Relaxed structures from a DFT study of Sn on Si's site at the Si core of the basal 30° Shockley partial in SiC (P63mc)

They can include metastable forms and reference structures, such as a clean host or a free molecule. Learned potentials proposed many of the starting structures, and made any amorphous part.

The defect in the dipole's cell (C448Si447Sn, charge +2), relaxed in r2SCAN:
896
Lattice="19.1785 -20.1684 -0.681 18.2296 20.1684 0.7312 0 0 12.3107" pbc="T T T"
C 20.694 -0.316 0.034
Si 11.867 0.265 0.049
Si 17.141 0.312 0.041
Si 20.805 -2.206 0.147
C 15.394 -0.33 0.094
C 17.275 -17.958 0.18
Si 20.839 -17.332 0.188
C 20.888 -15.443 0.244
Si 19.099 -4.732 0.236
C 19.046 -2.836 0.168
C 24.412 -2.827 0.2
Si 15.488 -2.219 0.199
Si 26.185 -2.188 0.227
C 15.555 -15.433 0.276
Si 19.118 -14.808 0.253
C 19.141 -12.914 0.287
C 24.502 -12.928 0.312
Si 15.589 -12.283 0.321
Si 20.927 -12.291 0.289
C 15.593 -10.402 0.324
C 20.931 -10.4 0.303
Si 17.371 -9.771 0.302
Si 22.713 -9.769 0.325
C 17.362 -7.879 0.287
C 22.704 -7.866 0.321
Si 15.582 -7.259 0.3
Si 20.915 -7.25 0.288
C 15.561 -5.375 0.275
C 20.892 -5.358 0.25
Si 13.78 -4.754 0.314
Si 24.459 -4.72 0.286
C 13.741 -2.862 0.279
Si 10.249 -2.317 0.338
C 13.807 -12.9 0.361
C 10.258 -10.384 0.429
C 26.288 -10.407 0.384
Si 12.038 -9.767 0.376
Si 28.071 -9.777 0.449
C 12.033 -7.889 0.357
Si 10.253 -7.281 0.418
Si 26.283 -7.225 0.392
C 10.249 -5.411 0.423
C 26.277 -5.305 0.361
C 28.066 -7.86 0.473
Si 8.479 -4.782 0.496
Si 29.903 -4.73 0.542
C 8.486 -2.905 0.535
C 31.679 -5.36 0.589
C 29.955 -2.837 0.606
Si 4.999 -2.221 0.648
Si 8.667 0.248 0.592
C 3.22 -2.844 0.661
Si 31.772 -2.203 0.682
C 5.074 -0.327 0.746
C 31.931 -0.304 0.84
Si 3.328 0.312 0.772
Si 35.436 0.321 0.824
Si 30.22 0.344 0.878
C 3.426 2.202 0.869
Si 7.051 2.786 0.936
Si 33.753 2.85 0.946
C 8.848 2.115 0.989
C 30.221 2.239 1.008
C 7.091 4.684 0.994
Si 5.305 5.336 0.961
Si 7.112 7.855 1.04
Si 28.519 3.004 1.142
Si 10.698 5.294 1.122
Si 32.027 5.384 1.061
C 10.69 7.21 1.123
C 28.502 4.847 1.179
Si 26.712 5.439 1.247
C 26.71 7.307 1.237
Si 12.473 7.849 1.206
Si 28.49 7.918 1.176
C 12.465 9.751 1.214
Si 24.925 10.406 1.23
C 24.928 12.284 1.224
Si 12.477 12.911 1.243
C 24.996 2.263 1.331
C 12.498 4.683 1.26
C 23.179 4.758 1.332
Si 16.074 5.35 1.332
C 16.053 7.246 1.285
C 21.383 7.267 1.315
Si 17.826 7.877 1.307
Si 23.149 7.907 1.29
C 17.818 9.765 1.293
C 23.149 9.781 1.269
Si 14.25 10.385 1.26
Si 19.596 10.401 1.294
C 14.256 12.287 1.278
C 19.604 12.293 1.299
Si 17.829 12.914 1.306
Si 23.158 12.912 1.27
C 17.854 14.804 1.334
C 23.174 14.793 1.3
Si 16.085 15.435 1.331
Si 21.411 15.432 1.334
C 14.34 2.19 1.428
C 19.704 2.215 1.442
Si 12.523 2.785 1.357
Si 17.912 2.838 1.436
Si 23.209 2.876 1.386
C 17.865 4.726 1.365
Si 21.396 5.379 1.351
C 16.134 17.333 1.389
Si 17.929 17.962 1.408
Si 25.042 0.377 1.48
C 18.009 19.858 1.486
C 18.056 -0.322 1.589
C 23.335 -0.3 1.57
Si 14.449 0.299 1.606
Si 19.797 0.321 1.555
C 19.934 -17.96 1.713
Si 18.175 -17.327 1.729
C 16.391 -2.846 1.738
C 21.725 -2.826 1.709
Si 18.144 -2.211 1.696
Si 23.49 -2.195 1.706
C 12.662 -0.351 1.698
C 18.218 -15.439 1.786
Si 16.454 -14.802 1.816
Si 21.796 -14.816 1.792
C 21.819 -12.917 1.825
Si 18.255 -12.288 1.831
Si 23.607 -12.297 1.849
C 18.26 -10.401 1.839
Si 20.039 -9.77 1.839
C 14.695 -7.879 1.848
C 20.029 -7.873 1.829
Si 18.246 -7.254 1.82
C 18.223 -5.365 1.786
C 23.577 -5.344 1.829
Si 16.438 -4.739 1.797
Si 21.775 -4.726 1.784
C 27.194 -2.739 1.831
Si 12.826 -2.233 1.81
C 16.472 -12.912 1.85
Si 12.93 -12.265 1.913
C 12.929 -10.393 1.906
C 23.609 -10.399 1.87
Si 14.705 -9.767 1.866
Si 25.393 -9.768 1.914
C 25.387 -7.852 1.921
Si 12.913 -7.262 1.884
Si 23.594 -7.242 1.866
C 12.894 -5.378 1.869
Si 11.113 -4.755 1.945
Si 27.186 -4.681 1.909
Si 9.364 -9.767 1.976
C 9.362 -7.896 1.963
Si 7.589 -7.272 2.023
Si 28.965 -7.241 2.031
C 7.598 -5.399 2.045
C 28.972 -5.332 2.047
C 11.066 -2.831 1.952
Si 5.838 -4.748 2.104
Si 7.666 -2.258 2.116
Si 29.035 -2.193 2.11
Si 32.589 -4.733 2.151
C 5.876 -2.855 2.161
C 32.642 -2.833 2.217
Si 2.351 -2.209 2.211
C 7.827 -0.367 2.195
Si 34.445 -2.206 2.257
C 2.422 -0.314 2.288
Si 0.673 0.319 2.309
Si 6.027 0.287 2.275
C 29.218 -0.287 2.355
C 34.544 -0.309 2.358
Si 32.805 0.331 2.385
C 6.126 2.174 2.442
Si 4.347 2.819 2.425
Si 27.619 0.546 2.543
C 32.86 2.22 2.483
Si 31.12 2.874 2.544
C 4.395 4.712 2.484
Si 9.781 2.726 2.62
C 9.792 4.645 2.625
C 31.132 4.754 2.608
Si 8.001 5.307 2.558
C 8.008 7.22 2.584
C 27.61 2.352 2.685
Si 29.384 5.44 2.696
C 29.38 7.306 2.709
Si 9.793 7.844 2.652
C 9.787 9.752 2.678
Si 11.57 10.385 2.744
Si 25.833 2.938 2.835
C 25.829 4.796 2.806
Si 13.394 5.328 2.801
C 13.376 7.23 2.761
C 24.044 7.286 2.826
Si 15.154 7.864 2.812
Si 25.816 7.913 2.782
C 15.144 9.758 2.806
C 20.486 9.772 2.832
C 25.815 9.781 2.762
Si 16.926 10.393 2.829
Si 22.26 10.407 2.812
C 11.57 12.296 2.768
C 16.933 12.29 2.84
C 22.268 12.293 2.812
Si 15.156 12.91 2.827
Si 20.495 12.916 2.839
C 11.607 2.136 2.898
C 22.357 2.231 2.949
C 15.191 4.713 2.871
C 20.527 4.737 2.902
Si 18.741 5.363 2.896
Si 24.047 5.407 2.853
C 18.721 7.256 2.854
Si 20.49 7.888 2.85
C 15.181 14.804 2.856
C 20.517 14.802 2.867
Si 18.751 15.435 2.883
C 18.796 17.33 2.939
C 17.036 2.206 2.984
Si 15.236 2.824 2.955
Si 20.568 2.851 2.966
C 15.402 -0.334 3.138
C 20.701 -0.312 3.118
C 26.063 -0.257 3.062
Si 17.144 0.311 3.099
Si 22.438 0.339 3.079
C 19.049 -2.834 3.249
Si 20.809 -2.203 3.228
C 17.276 -17.957 3.26
Si 20.842 -17.332 3.264
C 20.89 -15.442 3.321
Si 19.119 -14.807 3.33
C 15.562 -5.375 3.35
C 20.894 -5.355 3.33
Si 19.1 -4.731 3.315
C 13.741 -2.866 3.336
C 24.445 -2.793 3.277
Si 15.488 -2.222 3.264
Si 26.229 -2.161 3.307
Si 11.791 0.255 3.298
C 15.557 -15.432 3.355
C 13.809 -12.901 3.439
C 19.142 -12.913 3.364
C 24.5 -12.925 3.39
Si 15.59 -12.283 3.397
Si 20.928 -12.291 3.366
C 15.593 -10.402 3.398
C 20.932 -10.399 3.38
Si 17.37 -9.771 3.379
Si 22.713 -9.769 3.403
C 12.033 -7.89 3.434
C 17.361 -7.879 3.363
C 22.704 -7.866 3.4
Si 15.582 -7.259 3.378
Si 20.916 -7.248 3.367
C 26.279 -5.308 3.44
Si 13.781 -4.756 3.387
Si 24.473 -4.705 3.363
C 10.256 -10.386 3.507
C 26.287 -10.407 3.462
Si 12.037 -9.769 3.451
Si 28.071 -9.777 3.528
Si 10.252 -7.282 3.486
Si 26.283 -7.226 3.471
C 10.248 -5.414 3.493
C 28.066 -7.862 3.553
Si 8.476 -4.788 3.585
Si 29.894 -4.715 3.612
C 8.474 -2.916 3.646
Si 10.228 -2.315 3.599
C 31.671 -5.352 3.666
C 3.221 -2.844 3.733
C 29.93 -2.802 3.664
Si 5.002 -2.22 3.717
Si 31.754 -2.2 3.751
C 5.085 -0.326 3.789
Si 3.334 0.312 3.829
Si 8.594 0.263 3.841
C 31.859 -0.298 3.892
Si 35.436 0.321 3.907
Si 30.137 0.37 3.939
C 3.43 2.202 3.943
Si 7.037 2.802 4.021
Si 33.754 2.852 4.027
Si 5.301 5.341 4.04
C 8.813 2.138 4.085
C 30.213 2.244 4.085
C 7.083 4.694 4.074
Si 32.029 5.383 4.14
Si 7.112 7.855 4.117
C 10.218 -0.506 4.161
Si 28.502 2.946 4.214
C 28.483 4.799 4.242
Si 10.7 5.295 4.196
C 10.691 7.21 4.199
C 12.503 4.688 4.331
Si 26.708 5.425 4.326
C 26.71 7.296 4.314
Si 12.473 7.849 4.283
Si 28.488 7.916 4.254
C 12.465 9.751 4.292
C 23.15 9.778 4.346
Si 14.249 10.386 4.338
Si 24.925 10.406 4.307
C 24.929 12.284 4.301
Si 12.473 12.915 4.321
Si 23.158 12.912 4.346
C 25 2.269 4.41
Si 12.535 2.796 4.428
C 17.863 4.725 4.443
C 23.182 4.757 4.409
Si 16.073 5.348 4.41
Si 21.398 5.379 4.428
C 16.052 7.245 4.363
C 21.384 7.267 4.392
Si 17.826 7.877 4.385
Si 23.151 7.902 4.367
C 17.818 9.765 4.371
Si 19.595 10.4 4.372
C 14.253 12.29 4.356
C 19.604 12.293 4.377
Si 17.829 12.914 4.384
C 17.854 14.804 4.413
C 23.175 14.794 4.372
Si 16.085 15.434 4.41
Si 21.412 15.432 4.409
C 14.357 2.191 4.5
C 19.702 2.216 4.519
Si 17.909 2.837 4.514
Si 23.209 2.877 4.464
C 16.136 17.331 4.469
Si 17.929 17.962 4.489
C 23.381 -0.293 4.633
Si 19.788 0.321 4.632
Si 25.097 0.395 4.553
C 18.009 19.858 4.569
C 18.038 -0.32 4.666
Si 14.533 0.298 4.668
C 19.938 -17.96 4.79
Si 18.178 -17.326 4.806
C 16.381 -2.842 4.816
C 21.737 -2.82 4.784
Si 18.138 -2.209 4.773
Si 23.505 -2.188 4.784
C 12.846 -0.366 4.754
C 18.22 -15.438 4.863
Si 16.456 -14.8 4.893
Si 21.793 -14.812 4.871
C 16.473 -12.91 4.928
C 21.818 -12.914 4.904
Si 18.256 -12.288 4.909
Si 23.607 -12.298 4.928
C 18.26 -10.401 4.917
C 23.61 -10.399 4.948
Si 14.708 -9.774 4.943
Si 20.039 -9.769 4.916
C 14.705 -7.893 4.925
C 20.028 -7.872 4.906
Si 18.244 -7.253 4.897
Si 23.596 -7.238 4.942
C 12.927 -5.417 4.946
C 18.22 -5.364 4.864
C 23.582 -5.335 4.903
Si 16.433 -4.737 4.875
Si 21.78 -4.721 4.86
C 27.192 -2.739 4.914
Si 12.871 -2.26 4.884
Si 12.927 -12.269 4.988
C 12.927 -10.396 4.983
Si 25.393 -9.768 4.992
C 9.364 -7.887 5.041
C 25.387 -7.852 5
Si 12.93 -7.283 4.962
Si 11.153 -4.835 5.019
Si 27.185 -4.681 4.988
C 11.167 -3.007 5.021
Si 9.364 -9.763 5.053
Si 7.587 -7.273 5.102
Si 28.965 -7.237 5.108
C 7.59 -5.403 5.125
C 28.972 -5.322 5.122
Si 5.829 -4.754 5.182
Si 32.584 -4.729 5.227
C 5.844 -2.869 5.241
Si 7.602 -2.25 5.198
Si 29.021 -2.187 5.192
C 32.63 -2.826 5.288
Si 2.36 -2.209 5.288
Si 34.437 -2.205 5.33
C 7.615 -0.357 5.295
C 2.443 -0.313 5.364
C 29.161 -0.275 5.426
C 34.517 -0.307 5.425
Si 0.686 0.318 5.385
Si 5.931 0.303 5.366
Si 32.769 0.334 5.45
C 6.102 2.188 5.523
Si 4.336 2.831 5.506
C 32.849 2.221 5.557
Si 31.111 2.875 5.627
C 4.389 4.72 5.562
Si 8.003 5.308 5.635
Si 9.799 2.739 5.687
C 9.797 4.652 5.702
C 31.128 4.754 5.682
C 8.008 7.22 5.662
Si 9.793 7.844 5.73
Si 27.608 0.542 5.812
C 27.595 2.338 5.781
Si 29.374 5.421 5.766
C 13.374 7.228 5.839
C 29.376 7.292 5.778
C 9.788 9.752 5.756
C 25.816 9.781 5.838
Si 11.57 10.386 5.821
C 11.569 12.298 5.846
C 10.244 -0.515 5.9
Si 25.821 2.937 5.928
C 25.826 4.794 5.888
Si 13.392 5.324 5.882
Si 24.046 5.406 5.933
C 18.721 7.256 5.931
C 24.044 7.285 5.904
Si 15.153 7.864 5.89
Si 20.491 7.888 5.928
Si 25.816 7.912 5.859
C 15.143 9.758 5.884
C 20.486 9.772 5.909
Si 16.925 10.393 5.907
Si 22.261 10.407 5.889
C 16.931 12.291 5.918
C 22.269 12.293 5.889
Si 15.154 12.912 5.904
Si 20.496 12.917 5.916
C 15.177 14.807 5.933
C 20.519 14.803 5.945
C 11.638 2.154 5.958
C 22.357 2.232 6.023
Si 15.232 2.823 6.036
Si 20.568 2.851 6.042
C 15.189 4.713 5.952
C 20.527 4.737 5.979
Si 18.741 5.363 5.973
Si 18.754 15.435 5.961
C 18.802 17.33 6.016
Si 22.445 0.34 6.144
C 17.034 2.206 6.065
C 15.392 -0.33 6.248
C 20.705 -0.312 6.181
C 26.042 -0.266 6.158
Si 11.867 0.266 6.205
Si 17.138 0.312 6.195
C 17.274 -17.956 6.333
Si 20.841 -17.332 6.344
C 19.05 -2.834 6.322
Si 20.811 -2.201 6.301
C 15.556 -15.431 6.429
C 20.889 -15.442 6.399
Si 19.119 -14.807 6.409
C 19.142 -12.913 6.442
Si 20.928 -12.291 6.444
C 17.361 -7.879 6.442
Si 20.916 -7.248 6.443
C 15.561 -5.375 6.43
C 20.895 -5.354 6.404
Si 19.101 -4.73 6.39
Si 24.472 -4.704 6.443
C 13.74 -2.862 6.434
C 24.443 -2.794 6.36
Si 15.487 -2.218 6.353
Si 26.226 -2.166 6.396
C 13.808 -12.9 6.514
C 24.502 -12.928 6.468
Si 15.59 -12.283 6.476
C 15.593 -10.402 6.479
C 20.932 -10.399 6.458
C 26.288 -10.406 6.54
Si 12.037 -9.768 6.53
Si 17.37 -9.771 6.457
Si 22.714 -9.767 6.48
C 12.033 -7.89 6.512
C 22.705 -7.863 6.476
Si 15.581 -7.259 6.455
Si 26.283 -7.225 6.549
C 26.279 -5.306 6.52
Si 13.78 -4.754 6.469
Si 10.249 -2.317 6.494
C 10.256 -10.386 6.581
Si 28.071 -9.776 6.604
C 28.066 -7.86 6.629
Si 10.253 -7.281 6.573
C 10.249 -5.411 6.578
C 31.669 -5.349 6.743
Si 8.479 -4.782 6.651
Si 29.892 -4.708 6.69
C 8.486 -2.905 6.691
C 29.925 -2.793 6.742
Si 8.667 0.248 6.747
C 3.221 -2.844 6.817
Si 5 -2.221 6.803
Si 31.749 -2.197 6.828
C 5.076 -0.327 6.901
Si 3.33 0.313 6.928
C 31.843 -0.294 6.966
Si 35.434 0.323 6.972
Si 30.117 0.376 7.047
C 3.428 2.203 7.024
C 8.848 2.115 7.145
Si 7.051 2.786 7.092
Si 33.752 2.853 7.1
C 7.091 4.684 7.15
Si 5.305 5.336 7.117
C 30.202 2.251 7.165
Si 32.028 5.384 7.215
Si 7.112 7.856 7.195
Si 28.486 2.954 7.315
C 28.483 4.808 7.317
Si 10.698 5.294 7.277
C 10.69 7.21 7.279
Si 28.487 7.917 7.325
C 12.498 4.683 7.415
Si 26.707 5.428 7.406
C 16.052 7.246 7.44
C 26.709 7.298 7.392
Si 12.472 7.85 7.361
Si 23.15 7.903 7.445
C 12.465 9.752 7.37
C 17.818 9.766 7.448
C 23.149 9.779 7.423
Si 14.249 10.387 7.416
Si 19.596 10.401 7.449
Si 24.925 10.405 7.384
C 14.252 12.291 7.434
C 24.928 12.283 7.379
Si 12.472 12.917 7.399
Si 23.158 12.912 7.425
C 24.988 2.261 7.492
Si 12.523 2.785 7.512
Si 23.206 2.875 7.544
C 17.865 4.726 7.519
C 23.18 4.757 7.488
Si 16.074 5.35 7.486
Si 21.397 5.379 7.506
C 21.383 7.267 7.469
Si 17.826 7.877 7.462
C 19.604 12.293 7.454
Si 17.829 12.914 7.461
C 17.854 14.804 7.489
C 23.174 14.793 7.455
Si 16.085 15.435 7.485
Si 21.411 15.432 7.489
C 16.135 17.332 7.54
Si 25.067 0.376 7.644
C 14.34 2.19 7.583
C 19.704 2.216 7.595
Si 17.912 2.839 7.591
Si 17.929 17.963 7.562
C 18.008 19.859 7.636
C 18.054 -0.322 7.738
C 23.346 -0.294 7.698
Si 19.795 0.321 7.702
Si 18.144 -2.211 7.848
Si 14.449 0.299 7.761
C 19.934 -17.959 7.867
Si 18.174 -17.326 7.883
C 18.217 -15.439 7.941
Si 21.796 -14.816 7.948
C 18.223 -5.365 7.94
Si 21.777 -4.723 7.938
C 16.391 -2.846 7.892
C 21.728 -2.823 7.861
Si 23.494 -2.185 7.861
C 12.662 -0.351 7.853
Si 16.453 -14.801 7.971
C 16.472 -12.911 8.005
C 21.819 -12.917 7.981
Si 18.255 -12.288 7.986
Si 23.608 -12.297 8.004
C 18.26 -10.401 7.994
C 23.61 -10.399 8.024
Si 14.705 -9.766 8.021
Si 20.039 -9.77 7.994
C 14.695 -7.878 8.003
C 20.029 -7.873 7.982
Si 12.913 -7.262 8.039
Si 18.246 -7.254 7.974
Si 23.595 -7.238 8.019
C 12.893 -5.378 8.024
C 23.58 -5.338 7.98
Si 16.438 -4.739 7.951
C 27.194 -2.738 7.995
Si 12.826 -2.233 7.965
Si 12.929 -12.263 8.063
C 12.929 -10.392 8.06
Si 9.364 -9.767 8.13
Si 25.393 -9.767 8.07
C 9.362 -7.895 8.118
C 25.387 -7.851 8.078
Si 11.113 -4.755 8.1
Si 27.187 -4.677 8.068
C 11.066 -2.831 8.107
Si 7.589 -7.272 8.178
Si 28.966 -7.237 8.184
C 7.598 -5.399 8.2
C 28.973 -5.326 8.197
Si 5.839 -4.748 8.259
Si 32.587 -4.73 8.302
C 5.876 -2.855 8.317
Si 7.666 -2.258 8.272
Si 29.024 -2.172 8.282
C 32.638 -2.828 8.357
Si 2.351 -2.208 8.366
Si 34.442 -2.204 8.403
C 7.827 -0.367 8.35
C 2.421 -0.314 8.442
Si 6.028 0.287 8.43
C 29.167 -0.267 8.539
C 34.534 -0.306 8.49
Si 0.673 0.319 8.461
Si 32.793 0.337 8.514
C 6.127 2.174 8.598
C 32.851 2.224 8.63
Si 4.347 2.819 8.581
C 4.396 4.712 8.639
Si 31.11 2.878 8.705
Si 8.002 5.307 8.713
C 8.008 7.22 8.739
Si 9.781 2.726 8.775
C 9.792 4.645 8.78
C 31.129 4.759 8.757
Si 29.381 5.445 8.833
C 29.38 7.309 8.849
Si 9.793 7.845 8.807
C 9.787 9.753 8.834
C 27.591 2.378 8.859
C 13.376 7.23 8.916
Si 25.814 7.915 8.936
C 25.815 9.782 8.915
Si 11.57 10.386 8.899
C 11.57 12.298 8.923
Si 25.826 2.938 9
C 15.191 4.713 9.026
C 25.821 4.8 8.967
Si 13.394 5.328 8.956
Si 24.044 5.409 9.011
C 18.72 7.256 9.008
C 24.041 7.287 8.982
Si 15.154 7.865 8.967
Si 20.49 7.888 9.005
C 15.144 9.758 8.961
C 20.486 9.772 8.987
Si 16.926 10.393 8.984
Si 22.26 10.407 8.966
C 16.932 12.291 8.995
C 22.267 12.293 8.966
Si 15.155 12.911 8.982
Si 20.495 12.916 8.993
C 15.18 14.806 9.009
C 20.517 14.802 9.022
Si 18.751 15.435 9.038
Si 27.602 0.556 9.135
C 11.607 2.136 9.054
C 17.037 2.206 9.139
C 22.353 2.23 9.103
Si 15.236 2.824 9.111
Si 20.567 2.851 9.121
C 20.525 4.737 9.057
Si 18.74 5.363 9.051
C 18.796 17.33 9.092
C 25.956 -0.279 9.182
Si 22.422 0.336 9.214
C 15.402 -0.334 9.293
C 20.688 -0.315 9.258
Si 17.145 0.311 9.252
C 17.274 -17.957 9.41
Si 20.841 -17.333 9.419
C 19.045 -2.836 9.401
C 24.43 -2.801 9.437
Si 15.488 -2.222 9.418
Si 20.804 -2.204 9.378
C 15.555 -15.432 9.508
C 20.889 -15.443 9.476
Si 19.118 -14.808 9.485
C 19.141 -12.914 9.52
C 24.5 -12.925 9.545
Si 20.927 -12.291 9.521
C 20.931 -10.4 9.535
Si 17.371 -9.771 9.534
C 17.362 -7.879 9.518
Si 15.582 -7.259 9.533
Si 20.915 -7.25 9.52
C 15.562 -5.375 9.505
C 20.892 -5.357 9.481
Si 13.781 -4.756 9.542
Si 19.099 -4.732 9.468
Si 24.468 -4.707 9.521
C 13.741 -2.866 9.491
Si 26.207 -2.152 9.459
Si 11.791 0.255 9.453
C 13.807 -12.898 9.592
Si 15.589 -12.283 9.552
C 15.593 -10.401 9.554
C 26.288 -10.406 9.617
Si 12.039 -9.767 9.606
Si 22.713 -9.769 9.557
C 12.034 -7.889 9.589
C 22.703 -7.867 9.552
Si 10.253 -7.282 9.641
Si 26.284 -7.223 9.628
C 10.248 -5.414 9.648
C 26.279 -5.303 9.599
C 10.258 -10.384 9.66
Si 28.071 -9.776 9.682
C 28.066 -7.859 9.706
Si 8.476 -4.788 9.74
C 31.677 -5.356 9.82
Si 29.902 -4.719 9.761
C 8.474 -2.916 9.801
C 29.949 -2.82 9.806
Si 10.229 -2.315 9.754
C 3.221 -2.844 9.888
Si 5.001 -2.22 9.872
Si 31.768 -2.198 9.9
C 5.084 -0.326 9.944
C 31.914 -0.297 10.025
Si 3.332 0.312 9.984
Si 8.594 0.263 9.996
Si 35.433 0.322 10.052
Si 30.197 0.352 10.089
C 3.429 2.202 10.098
C 8.813 2.138 10.241
C 30.203 2.249 10.241
Si 7.037 2.802 10.176
Si 33.752 2.851 10.177
C 7.083 4.694 10.229
Si 5.301 5.341 10.195
C 10.219 -0.506 10.317
Si 32.026 5.385 10.293
Si 7.112 7.855 10.272
Si 28.496 3.021 10.362
C 28.498 4.86 10.382
Si 10.7 5.295 10.352
C 10.691 7.21 10.355
Si 12.473 7.849 10.438
Si 28.489 7.919 10.404
C 12.465 9.751 10.447
C 12.503 4.688 10.486
Si 26.708 5.443 10.479
C 16.052 7.245 10.518
C 21.382 7.267 10.547
C 26.708 7.31 10.468
Si 17.826 7.877 10.54
Si 23.148 7.907 10.521
C 17.818 9.765 10.526
C 23.149 9.782 10.5
Si 14.25 10.386 10.493
Si 19.596 10.401 10.527
Si 24.925 10.407 10.462
C 14.255 12.288 10.511
C 19.604 12.293 10.532
C 24.929 12.285 10.456
Si 12.476 12.914 10.476
Si 17.829 12.914 10.539
Si 23.158 12.913 10.501
C 23.174 14.794 10.528
C 24.992 2.25 10.575
Si 12.536 2.795 10.583
Si 23.209 2.873 10.622
C 17.863 4.725 10.598
C 23.178 4.757 10.566
Si 16.073 5.348 10.565
Si 21.396 5.378 10.583
C 17.853 14.805 10.568
Si 16.085 15.435 10.563
Si 21.411 15.433 10.565
C 16.133 17.334 10.619
Si 17.928 17.963 10.641
Si 25.007 0.349 10.7
C 14.357 2.191 10.655
C 19.702 2.214 10.675
Si 17.909 2.836 10.669
C 18.007 19.858 10.718
C 18.038 -0.321 10.821
C 23.302 -0.307 10.773
Si 14.535 0.298 10.823
Si 19.787 0.32 10.784
C 19.936 -17.961 10.944
C 21.718 -2.831 10.937
Si 18.137 -2.211 10.927
Si 23.479 -2.198 10.937
C 12.847 -0.366 10.91
Si 18.175 -17.328 10.961
C 18.218 -15.44 11.018
Si 16.453 -14.801 11.048
Si 21.792 -14.812 11.026
C 18.22 -5.365 11.018
Si 16.433 -4.737 11.03
Si 21.773 -4.728 11.015
C 16.38 -2.843 10.971
Si 12.872 -2.26 11.039
C 16.471 -12.911 11.083
C 21.817 -12.915 11.059
Si 12.929 -12.263 11.144
Si 18.254 -12.288 11.064
Si 23.607 -12.298 11.083
C 12.93 -10.391 11.138
C 18.259 -10.401 11.072
C 23.609 -10.399 11.103
Si 14.71 -9.772 11.099
Si 20.038 -9.77 11.072
Si 25.393 -9.768 11.147
C 14.706 -7.891 11.081
C 20.028 -7.873 11.061
Si 12.931 -7.282 11.117
Si 18.244 -7.254 11.052
Si 23.593 -7.243 11.095
C 12.928 -5.417 11.102
C 23.575 -5.347 11.055
Si 27.192 -4.67 11.143
C 27.211 -2.716 11.073
Si 9.366 -9.763 11.209
C 9.365 -7.887 11.196
C 25.386 -7.853 11.154
Si 11.153 -4.835 11.174
C 11.167 -3.007 11.177
Si 7.588 -7.273 11.257
Si 28.967 -7.236 11.262
C 7.59 -5.403 11.281
C 28.978 -5.323 11.276
Si 5.829 -4.754 11.338
Si 32.587 -4.732 11.382
C 5.843 -2.869 11.396
C 32.637 -2.828 11.442
Si 2.358 -2.209 11.443
Si 7.602 -2.25 11.354
Si 29.095 -2.216 11.358
Si 34.443 -2.204 11.485
C 7.615 -0.357 11.45
C 2.44 -0.313 11.519
Si 0.682 0.318 11.539
Si 5.93 0.303 11.521
C 29.485 -0.388 11.631
C 34.538 -0.308 11.578
Si 32.798 0.33 11.604
C 6.102 2.188 11.678
C 32.855 2.22 11.71
Si 4.336 2.831 11.661
C 4.389 4.72 11.717
Sn 27.644 0.508 11.763
Si 9.8 2.739 11.842
Si 31.113 2.874 11.777
C 31.129 4.756 11.837
Si 8.003 5.308 11.79
C 8.009 7.22 11.817
C 27.613 2.568 11.94
C 9.797 4.652 11.857
Si 29.382 5.445 11.92
C 29.38 7.31 11.935
Si 9.793 7.844 11.885
C 9.788 9.752 11.911
C 25.811 4.828 12.041
Si 13.392 5.324 12.037
C 13.374 7.228 11.995
Si 15.153 7.863 12.045
Si 25.814 7.918 12.014
C 15.144 9.757 12.039
C 25.816 9.786 11.994
Si 11.57 10.386 11.976
Si 22.261 10.408 12.045
C 11.571 12.297 12.001
C 22.269 12.294 12.044
C 10.244 -0.515 12.056
C 11.638 2.154 12.113
Si 25.824 2.975 12.071
C 15.189 4.712 12.107
C 20.526 4.737 12.135
Si 18.741 5.363 12.129
Si 24.039 5.422 12.087
C 18.721 7.256 12.086
C 24.037 7.297 12.059
Si 20.49 7.889 12.083
C 20.486 9.772 12.065
Si 16.926 10.393 12.062
C 16.933 12.29 12.073
Si 15.156 12.911 12.059
Si 20.496 12.917 12.071
C 15.18 14.806 12.088
C 20.519 14.803 12.1
Si 18.752 15.436 12.116
C 17.035 2.206 12.222
C 22.354 2.229 12.182
Si 15.232 2.823 12.192
Si 20.567 2.851 12.198
C 18.799 17.331 12.17
C 25.831 -0.352 12.289
Si 22.428 0.336 12.303
